Relaxed structures: Sc2RuZn4

In Sc2RuZn4, one Sc atom in 8 (10-fold site) was replaced by Y or Zr. All runs used one cell of 28 atoms, in which the atoms and the lattice relaxed.

Sc2RuZn4 (P4/nmm), relaxed in vdW-DF2 (VASP):
{"group": "P4/nmm", "origin": 2, "cell": {"a": 6.957, "c": 5.102}, "sites": [["Ru", "2b", 0.25, 0.75, 0.5], ["Sc", "2a", 0.25, 0.75, 0], ["Sc", "2c", 0.25, 0.25, 0.7502], ["Zn", "8j", 0.0566, 0.0566, 0.2665]]}

Sc2RuZn4 (P4/nmm), relaxed in r2SCAN+SOC (our DFT code):
{"group": "P4/nmm", "origin": 2, "cell": {"a": 6.739, "c": 4.929}, "sites": [["Ru", "2b", 0.25, 0.75, 0.5], ["Sc", "2a", 0.25, 0.75, 0], ["Sc", "2c", 0.25, 0.25, 0.7543], ["Zn", "8j", 0.0592, 0.0592, 0.2712]]}

Y substituting for Sc (10-fold site) in Sc2RuZn4 (P4/nmm), 1 in 8, relaxed in r2SCAN (our DFT code):
{"group": "I-42m", "cell": {"a": 9.562, "c": 10.002}, "sites": [["Ru", "4d", 0, 0.5, 0.25], ["Ru", "4e", 0, 0, 0.2542], ["Sc", "2b", 0, 0, 0.5], ["Sc", "4c", 0, 0.5, 0], ["Sc", "8i", 0.2498, 0.2498, 0.1218], ["Y", "2a", 0, 0, 0], ["Zn", "16j", 0.0584, 0.2494, 0.365], ["Zn", "16j", 0.0616, 0.2538, 0.8587]]}

Y substituting for Sc (10-fold site) in Sc2RuZn4 (P4/nmm), 1 in 8, relaxed in PBEsol (our DFT code):
{"group": "I-42m", "cell": {"a": 9.488, "c": 9.951}, "sites": [["Ru", "4d", 0, 0.5, 0.25], ["Ru", "4e", 0, 0, 0.2539], ["Sc", "2b", 0, 0, 0.5], ["Sc", "4c", 0, 0.5, 0], ["Sc", "8i", 0.2498, 0.2498, 0.1224], ["Y", "2a", 0, 0, 0], ["Zn", "16j", 0.0578, 0.2493, 0.3658], ["Zn", "16j", 0.0611, 0.2536, 0.8595]]}

Y substituting for Sc (10-fold site) in Sc2RuZn4 (P4/nmm), 1 in 8, relaxed in vdW-DF2 (VASP):
{"group": "I-42m", "cell": {"a": 9.867, "c": 10.373}, "sites": [["Ru", "4d", 0, 0.5, 0.25], ["Ru", "4e", 0, 0, 0.2561], ["Sc", "2b", 0, 0, 0.5], ["Sc", "4c", 0, 0.5, 0], ["Sc", "8i", 0.2496, 0.2496, 0.1239], ["Y", "2a", 0, 0, 0], ["Zn", "16j", 0.0555, 0.2495, 0.3678], ["Zn", "16j", 0.0588, 0.2541, 0.8609]]}

Y substituting for Sc (10-fold site) in Sc2RuZn4 (P4/nmm), 1 in 8, relaxed in r2SCAN+SOC (our DFT code):
{"group": "I-42m", "cell": {"a": 9.56, "c": 10.005}, "sites": [["Ru", "4d", 0, 0.5, 0.25], ["Ru", "4e", 0, 0, 0.2543], ["Sc", "2b", 0, 0, 0.5], ["Sc", "4c", 0, 0.5, 0], ["Sc", "8i", 0.2498, 0.2498, 0.1217], ["Y", "2a", 0, 0, 0], ["Zn", "16j", 0.0584, 0.2494, 0.365], ["Zn", "16j", 0.0616, 0.2538, 0.8586]]}

Y substituting for Sc (10-fold site) in Sc2RuZn4 (P4/nmm), 1 in 8, relaxed in HSE06 (our DFT code):
{"group": "I-42m", "cell": {"a": 9.644, "c": 9.984}, "sites": [["Ru", "4d", 0, 0.5, 0.25], ["Ru", "4e", 0, 0, 0.2542], ["Sc", "2b", 0, 0, 0.5], ["Sc", "4c", 0, 0.5, 0], ["Sc", "8i", 0.2499, 0.2499, 0.1229], ["Y", "2a", 0, 0, 0], ["Zn", "16j", 0.0577, 0.2493, 0.365], ["Zn", "16j", 0.0607, 0.2537, 0.8598]]}

Zr substituting for Sc (10-fold site) in Sc2RuZn4 (P4/nmm), 1 in 8, relaxed in r2SCAN (our DFT code):
{"group": "I-42m", "cell": {"a": 9.538, "c": 9.899}, "sites": [["Ru", "4d", 0, 0.5, 0.25], ["Ru", "4e", 0, 0, 0.2508], ["Sc", "2b", 0, 0, 0.5], ["Sc", "4c", 0, 0.5, 0], ["Sc", "8i", 0.2493, 0.2493, 0.1213], ["Zn", "16j", 0.0585, 0.2497, 0.3644], ["Zn", "16j", 0.0605, 0.2512, 0.8641], ["Zr", "2a", 0, 0, 0]]}

Zr substituting for Sc (10-fold site) in Sc2RuZn4 (P4/nmm), 1 in 8, relaxed in PBEsol (our DFT code):
{"group": "I-42m", "cell": {"a": 9.468, "c": 9.849}, "sites": [["Ru", "4d", 0, 0.5, 0.25], ["Ru", "4e", 0, 0, 0.251], ["Sc", "2b", 0, 0, 0.5], ["Sc", "4c", 0, 0.5, 0], ["Sc", "8i", 0.2492, 0.2492, 0.1219], ["Zn", "16j", 0.058, 0.2498, 0.3652], ["Zn", "16j", 0.06, 0.2512, 0.8647], ["Zr", "2a", 0, 0, 0]]}

Zr substituting for Sc (10-fold site) in Sc2RuZn4 (P4/nmm), 1 in 8, relaxed in vdW-DF2 (VASP):
{"group": "I-42m", "cell": {"a": 9.842, "c": 10.255}, "sites": [["Ru", "4d", 0, 0.5, 0.25], ["Ru", "4e", 0, 0, 0.2514], ["Sc", "2b", 0, 0, 0.5], ["Sc", "4c", 0, 0.5, 0], ["Sc", "8i", 0.2486, 0.2486, 0.1224], ["Zn", "16j", 0.0557, 0.2497, 0.3667], ["Zn", "16j", 0.0583, 0.2516, 0.866], ["Zr", "2a", 0, 0, 0]]}

Zr substituting for Sc (10-fold site) in Sc2RuZn4 (P4/nmm), 1 in 8, relaxed in r2SCAN+SOC (our DFT code):
{"group": "I-42m", "cell": {"a": 9.537, "c": 9.902}, "sites": [["Ru", "4d", 0, 0.5, 0.25], ["Ru", "4e", 0, 0, 0.2508], ["Sc", "2b", 0, 0, 0.5], ["Sc", "4c", 0, 0.5, 0], ["Sc", "8i", 0.2494, 0.2494, 0.1212], ["Zn", "16j", 0.0585, 0.2497, 0.3644], ["Zn", "16j", 0.0605, 0.2512, 0.8641], ["Zr", "2a", 0, 0, 0]]}

Zr substituting for Sc (10-fold site) in Sc2RuZn4 (P4/nmm), 1 in 8, relaxed in HSE06 (our DFT code):
{"group": "I-42m", "cell": {"a": 9.614, "c": 9.898}, "sites": [["Ru", "4d", 0, 0.5, 0.25], ["Ru", "4e", 0, 0, 0.2502], ["Sc", "2b", 0, 0, 0.5], ["Sc", "4c", 0, 0.5, 0], ["Sc", "8i", 0.2493, 0.2493, 0.1221], ["Zn", "16j", 0.0577, 0.2497, 0.3644], ["Zn", "16j", 0.0597, 0.2511, 0.8647], ["Zr", "2a", 0, 0, 0]]}
